Relaxed structures from a DFT study of cyclo[C(CHC)CCCHCH] adsorbed on Ru(10-15)

They can include metastable forms and reference structures, such as a clean host or a free molecule. Learned potentials proposed many of the starting structures, and made any amorphous part.

A slab (C7H3Ru80), relaxed in rev-vdW-DF2 with the first 40 atoms held:
90
Lattice="12.5651 0 0 -1.1695 10.7792 0 0 0 25" pbc="T T F"
Ru 6.883 0.747 6
Ru 6.591 3.442 6
Ru 6.299 6.136 6
Ru 6.006 8.831 6
Ru 0.308 0.034 6.134
Ru 0.016 2.728 6.134
Ru -0.276 5.423 6.134
Ru -0.569 8.118 6.134
Ru 4.544 1.856 6.803
Ru 4.252 4.551 6.803
Ru 3.96 7.246 6.803
Ru 3.667 9.941 6.803
Ru 10.535 1.143 6.937
Ru 10.242 3.838 6.937
Ru 9.95 6.533 6.937
Ru 9.657 9.227 6.937
Ru 2.498 0.271 7.607
Ru 2.205 2.966 7.607
Ru 1.913 5.661 7.607
Ru 1.621 8.355 7.607
Ru 8.196 2.252 7.741
Ru 7.903 4.947 7.741
Ru 7.611 7.642 7.741
Ru 7.318 10.337 7.741
Ru 0.159 1.381 8.411
Ru -0.134 4.075 8.411
Ru -0.426 6.77 8.411
Ru -0.718 9.465 8.411
Ru 6.149 0.667 8.544
Ru 5.857 3.362 8.544
Ru 5.564 6.057 8.544
Ru 5.272 8.752 8.544
Ru 10.385 2.49 9.214
Ru 10.092 5.185 9.214
Ru 9.8 7.88 9.214
Ru 9.508 10.574 9.214
Ru 3.81 1.777 9.348
Ru 3.518 4.471 9.348
Ru 3.225 7.166 9.348
Ru 2.933 9.861 9.348
Ru 8.345 0.91 10.02
Ru 8.046 3.599 10.015
Ru 7.731 6.29 9.993
Ru 7.456 8.994 10.016
Ru 1.761 0.181 10.119
Ru 1.482 2.879 10.118
Ru 1.183 5.583 10.124
Ru 0.886 8.276 10.119
Ru 6.005 2.006 10.799
Ru 5.707 4.695 10.813
Ru 5.421 7.415 10.81
Ru 5.113 10.093 10.791
Ru 11.978 1.31 10.938
Ru 11.688 4.011 10.927
Ru 11.406 6.714 10.95
Ru 11.086 9.387 10.951
Ru 3.623 3.118 11.642
Ru 3.332 5.808 11.644
Ru 3.06 8.521 11.633
Ru 3.925 0.407 11.654
Ru 9.349 5.083 11.731
Ru 9.057 7.815 11.678
Ru 8.756 10.523 11.717
Ru 9.598 2.427 11.834
Ru 1.61 1.509 12.322
Ru 1.3 4.215 12.331
Ru 1.01 6.943 12.345
Ru 0.666 9.591 12.358
Ru 7.544 0.788 12.481
Ru 7.221 3.469 12.495
Ru 6.864 6.161 12.581
Ru 6.795 8.872 12.605
Ru 12.203 0.012 13.097
Ru 11.859 2.65 13.088
Ru 11.645 5.344 13.131
Ru 5.292 1.908 13.228
Ru 4.974 4.607 13.244
Ru 4.688 7.315 13.236
Ru 11.283 8.069 13.19
Ru 4.462 10.004 13.229
C 10.084 3.83 13.379
C 8.704 6.51 13.435
C 8.428 7.953 13.681
C 9.765 6.071 14.376
C 10.151 4.683 14.55
C 9.439 8.386 14.656
C 10.216 7.26 15.084
H 9.399 9.336 15.191
H 10.504 4.327 15.524
H 10.881 7.244 15.948

A slab (C7H3Ru80), relaxed in rev-vdW-DF2 with the first 40 atoms held:
90
Lattice="12.5651 0 0 -1.1695 10.7792 0 0 0 25" pbc="T T F"
Ru 6.883 0.747 6
Ru 6.591 3.442 6
Ru 6.299 6.136 6
Ru 6.006 8.831 6
Ru 0.308 0.034 6.134
Ru 0.016 2.728 6.134
Ru -0.276 5.423 6.134
Ru -0.569 8.118 6.134
Ru 4.544 1.856 6.803
Ru 4.252 4.551 6.803
Ru 3.96 7.246 6.803
Ru 3.667 9.941 6.803
Ru 10.535 1.143 6.937
Ru 10.242 3.838 6.937
Ru 9.95 6.533 6.937
Ru 9.657 9.227 6.937
Ru 2.498 0.271 7.607
Ru 2.205 2.966 7.607
Ru 1.913 5.661 7.607
Ru 1.621 8.355 7.607
Ru 8.196 2.252 7.741
Ru 7.903 4.947 7.741
Ru 7.611 7.642 7.741
Ru 7.318 10.337 7.741
Ru 0.159 1.381 8.411
Ru -0.134 4.075 8.411
Ru -0.426 6.77 8.411
Ru -0.718 9.465 8.411
Ru 6.149 0.667 8.544
Ru 5.857 3.362 8.544
Ru 5.564 6.057 8.544
Ru 5.272 8.752 8.544
Ru 10.385 2.49 9.214
Ru 10.092 5.185 9.214
Ru 9.8 7.88 9.214
Ru 9.508 10.574 9.214
Ru 3.81 1.777 9.348
Ru 3.518 4.471 9.348
Ru 3.225 7.166 9.348
Ru 2.933 9.861 9.348
Ru 8.334 0.912 10.021
Ru 8.049 3.602 10.02
Ru 7.741 6.284 10.002
Ru 7.424 8.989 9.992
Ru 1.763 0.19 10.123
Ru 1.476 2.884 10.119
Ru 1.183 5.582 10.118
Ru 0.886 8.282 10.121
Ru 5.99 1.998 10.796
Ru 5.719 4.704 10.805
Ru 5.416 7.376 10.814
Ru 5.118 10.123 10.806
Ru 11.971 1.301 10.938
Ru 11.675 4.012 10.943
Ru 11.401 6.703 10.961
Ru 11.1 9.392 10.956
Ru 3.932 0.434 11.634
Ru 3.335 5.805 11.636
Ru 3.045 8.506 11.644
Ru 9.63 2.444 11.73
Ru 3.641 3.108 11.658
Ru 9.034 7.828 11.68
Ru 8.756 10.516 11.682
Ru 9.362 5.084 11.794
Ru 1.557 1.515 12.344
Ru 1.278 4.226 12.333
Ru 1.021 6.925 12.328
Ru 0.694 9.626 12.361
Ru 7.248 3.449 12.488
Ru 7.708 0.799 12.629
Ru 6.956 6.182 12.599
Ru 6.549 8.868 12.569
Ru 11.904 2.689 13.09
Ru 11.658 5.341 13.111
Ru 11.27 8.04 13.145
Ru 12.178 0.007 13.161
Ru 5.333 1.919 13.233
Ru 5.019 4.607 13.236
C 8.912 6.448 13.224
Ru 4.685 7.296 13.246
Ru 4.395 10.015 13.239
C 8.341 9.205 13.439
C 8.219 10.637 13.722
C 9.589 7.151 14.322
C 9.389 8.596 14.297
C 10.471 0.148 14.681
C 9.987 9.702 15.028
H 10.518 1.048 15.299
H 9.88 6.643 15.25
H 10.663 9.595 15.877

A slab (C7H3Ru80), relaxed in rev-vdW-DF2 with the first 40 atoms held:
90
Lattice="12.5651 0 0 -1.1695 10.7792 0 0 0 25" pbc="T T F"
Ru 6.883 0.747 6
Ru 6.591 3.442 6
Ru 6.299 6.136 6
Ru 6.006 8.831 6
Ru 0.308 0.034 6.134
Ru 0.016 2.728 6.134
Ru -0.276 5.423 6.134
Ru -0.569 8.118 6.134
Ru 4.544 1.856 6.803
Ru 4.252 4.551 6.803
Ru 3.96 7.246 6.803
Ru 3.667 9.941 6.803
Ru 10.535 1.143 6.937
Ru 10.242 3.838 6.937
Ru 9.95 6.533 6.937
Ru 9.657 9.227 6.937
Ru 2.498 0.271 7.607
Ru 2.205 2.966 7.607
Ru 1.913 5.661 7.607
Ru 1.621 8.355 7.607
Ru 8.196 2.252 7.741
Ru 7.903 4.947 7.741
Ru 7.611 7.642 7.741
Ru 7.318 10.337 7.741
Ru 0.159 1.381 8.411
Ru -0.134 4.075 8.411
Ru -0.426 6.77 8.411
Ru -0.718 9.465 8.411
Ru 6.149 0.667 8.544
Ru 5.857 3.362 8.544
Ru 5.564 6.057 8.544
Ru 5.272 8.752 8.544
Ru 10.385 2.49 9.214
Ru 10.092 5.185 9.214
Ru 9.8 7.88 9.214
Ru 9.508 10.574 9.214
Ru 3.81 1.777 9.348
Ru 3.518 4.471 9.348
Ru 3.225 7.166 9.348
Ru 2.933 9.861 9.348
Ru 8.349 0.897 10.008
Ru 8.028 3.593 10.026
Ru 7.756 6.289 10.017
Ru 7.464 8.986 10.006
Ru 1.762 0.195 10.12
Ru 1.476 2.889 10.125
Ru 1.179 5.583 10.118
Ru 0.898 8.286 10.105
Ru 5.993 2.025 10.788
Ru 5.698 4.7 10.802
Ru 5.433 7.405 10.8
Ru 5.122 10.084 10.804
Ru 11.971 1.307 10.931
Ru 11.688 3.979 10.947
Ru 11.403 6.694 10.928
Ru 11.1 9.376 10.94
Ru 3.904 0.426 11.641
Ru 3.611 3.133 11.625
Ru 3.054 8.517 11.649
Ru 9.639 2.366 11.733
Ru 9.347 5.128 11.705
Ru 3.342 5.814 11.66
Ru 9.043 7.796 11.738
Ru 8.776 10.475 11.706
Ru 1.567 1.557 12.34
Ru 1.294 4.233 12.336
Ru 1.055 6.979 12.314
Ru 0.69 9.622 12.33
Ru 7.611 0.75 12.49
Ru 6.966 6.203 12.484
Ru 6.677 8.881 12.476
Ru 7.385 3.568 12.668
Ru 11.621 5.406 13.083
Ru 11.313 8.037 13.08
Ru 11.037 10.727 13.09
Ru 5.258 1.917 13.226
Ru 11.851 2.622 13.213
Ru 5 4.66 13.235
Ru 4.733 7.324 13.227
Ru 4.396 9.972 13.235
C 9.286 3.369 13.667
C 7.029 2.059 14.032
C 10.454 4.163 14.104
C 9.358 2.134 14.463
C 8.156 1.373 14.596
C 11.185 3.407 15.123
C 10.612 2.089 15.173
H 8.066 0.561 15.321
H 11.948 3.788 15.8
H 10.889 1.312 15.886

A slab (C7H3Ru80), relaxed in rev-vdW-DF2 with the first 40 atoms held:
90
Lattice="12.5651 0 0 -1.1695 10.7792 0 0 0 25" pbc="T T F"
Ru 6.883 0.747 6
Ru 6.591 3.442 6
Ru 6.299 6.136 6
Ru 6.006 8.831 6
Ru 0.308 0.034 6.134
Ru 0.016 2.728 6.134
Ru -0.276 5.423 6.134
Ru -0.569 8.118 6.134
Ru 4.544 1.856 6.803
Ru 4.252 4.551 6.803
Ru 3.96 7.246 6.803
Ru 3.667 9.941 6.803
Ru 10.535 1.143 6.937
Ru 10.242 3.838 6.937
Ru 9.95 6.533 6.937
Ru 9.657 9.227 6.937
Ru 2.498 0.271 7.607
Ru 2.205 2.966 7.607
Ru 1.913 5.661 7.607
Ru 1.621 8.355 7.607
Ru 8.196 2.252 7.741
Ru 7.903 4.947 7.741
Ru 7.611 7.642 7.741
Ru 7.318 10.337 7.741
Ru 0.159 1.381 8.411
Ru -0.134 4.075 8.411
Ru -0.426 6.77 8.411
Ru -0.718 9.465 8.411
Ru 6.149 0.667 8.544
Ru 5.857 3.362 8.544
Ru 5.564 6.057 8.544
Ru 5.272 8.752 8.544
Ru 10.385 2.49 9.214
Ru 10.092 5.185 9.214
Ru 9.8 7.88 9.214
Ru 9.508 10.574 9.214
Ru 3.81 1.777 9.348
Ru 3.518 4.471 9.348
Ru 3.225 7.166 9.348
Ru 2.933 9.861 9.348
Ru 8.302 0.895 9.993
Ru 8.031 3.609 10.003
Ru 7.756 6.294 10.019
Ru 7.459 8.983 10.021
Ru 1.765 0.191 10.122
Ru 1.471 2.882 10.123
Ru 1.186 5.579 10.118
Ru 0.887 8.278 10.119
Ru 5.997 2.043 10.812
Ru 5.716 4.715 10.805
Ru 5.404 7.42 10.796
Ru 5.119 10.078 10.81
Ru 11.386 6.67 10.944
Ru 11.095 9.381 10.939
Ru 11.978 1.292 10.954
Ru 11.695 3.982 10.961
Ru 3.923 0.423 11.643
Ru 3.624 3.131 11.64
Ru 3.057 8.511 11.634
Ru 9.624 2.377 11.68
Ru 3.343 5.829 11.657
Ru 9.053 7.763 11.73
Ru 8.761 10.471 11.684
Ru 9.355 5.13 11.791
Ru 1.313 4.24 12.328
Ru 0.982 6.92 12.334
Ru 0.674 9.633 12.345
Ru 1.577 1.521 12.357
Ru 6.941 6.272 12.486
Ru 7.42 0.831 12.57
Ru 7.241 3.542 12.601
Ru 6.822 8.964 12.63
Ru 11.854 2.647 13.147
Ru 11.653 5.367 13.113
Ru 11.324 8.008 13.09
Ru 5.26 1.963 13.242
C 9.206 3.705 13.22
Ru 5.012 4.664 13.237
Ru 4.741 7.356 13.233
Ru 4.399 10.026 13.244
Ru 11.021 10.689 13.158
C 9.245 0.893 13.438
C 8.266 10.248 13.723
C 10.135 1.715 14.296
C 10.018 3.169 14.319
C 9.384 10.202 14.685
C 10.959 0.768 15.029
H 10.197 3.73 15.245
H 9.626 9.336 15.304
H 11.598 1.02 15.875

A slab (C7H3Ru80), relaxed in rev-vdW-DF2 with the first 40 atoms held:
90
Lattice="12.5651 0 0 -1.1695 10.7792 0 0 0 25" pbc="T T F"
Ru 6.883 0.747 6
Ru 6.591 3.442 6
Ru 6.299 6.136 6
Ru 6.006 8.831 6
Ru 0.308 0.034 6.134
Ru 0.016 2.728 6.134
Ru -0.276 5.423 6.134
Ru -0.569 8.118 6.134
Ru 4.544 1.856 6.803
Ru 4.252 4.551 6.803
Ru 3.96 7.246 6.803
Ru 3.667 9.941 6.803
Ru 10.535 1.143 6.937
Ru 10.242 3.838 6.937
Ru 9.95 6.533 6.937
Ru 9.657 9.227 6.937
Ru 2.498 0.271 7.607
Ru 2.205 2.966 7.607
Ru 1.913 5.661 7.607
Ru 1.621 8.355 7.607
Ru 8.196 2.252 7.741
Ru 7.903 4.947 7.741
Ru 7.611 7.642 7.741
Ru 7.318 10.337 7.741
Ru 0.159 1.381 8.411
Ru -0.134 4.075 8.411
Ru -0.426 6.77 8.411
Ru -0.718 9.465 8.411
Ru 6.149 0.667 8.544
Ru 5.857 3.362 8.544
Ru 5.564 6.057 8.544
Ru 5.272 8.752 8.544
Ru 10.385 2.49 9.214
Ru 10.092 5.185 9.214
Ru 9.8 7.88 9.214
Ru 9.508 10.574 9.214
Ru 3.81 1.777 9.348
Ru 3.518 4.471 9.348
Ru 3.225 7.166 9.348
Ru 2.933 9.861 9.348
Ru 8.339 0.906 10.016
Ru 8.054 3.595 10.021
Ru 7.748 6.288 10.017
Ru 7.438 8.987 9.992
Ru 1.765 0.192 10.124
Ru 1.484 2.894 10.119
Ru 1.174 5.589 10.119
Ru 0.886 8.273 10.118
Ru 6.003 2.022 10.799
Ru 5.699 4.714 10.789
Ru 5.422 7.397 10.812
Ru 5.118 10.113 10.811
Ru 11.985 1.283 10.927
Ru 11.687 3.985 10.94
Ru 11.117 9.363 10.949
Ru 11.378 6.682 10.95
Ru 3.911 0.434 11.643
Ru 3.346 5.82 11.634
Ru 3.042 8.502 11.64
Ru 3.635 3.131 11.658
Ru 9.348 5.073 11.715
Ru 9.061 7.782 11.678
Ru 8.759 10.514 11.731
Ru 9.602 2.382 11.833
Ru 1.59 1.555 12.331
Ru 1.309 4.257 12.324
Ru 0.726 9.602 12.343
Ru 0.95 6.941 12.357
Ru 7.504 0.856 12.495
Ru 7.246 3.544 12.48
Ru 7.075 6.27 12.606
Ru 6.562 8.931 12.585
Ru 11.858 2.649 13.089
Ru 11.627 5.3 13.099
Ru 11.058 10.753 13.131
Ru 5.289 1.965 13.232
Ru 5.04 4.662 13.227
Ru 4.691 7.334 13.24
Ru 11.293 8.014 13.187
Ru 4.378 10.041 13.238
C 10.379 1.112 13.38
C 8.436 8.978 13.436
C 8.476 7.509 13.681
C 9.381 9.633 14.375
C 10.628 0.292 14.551
C 9.56 7.302 14.652
C 10.078 8.568 15.079
H 9.728 6.365 15.187
H 10.896 0.715 15.526
H 10.726 8.725 15.943
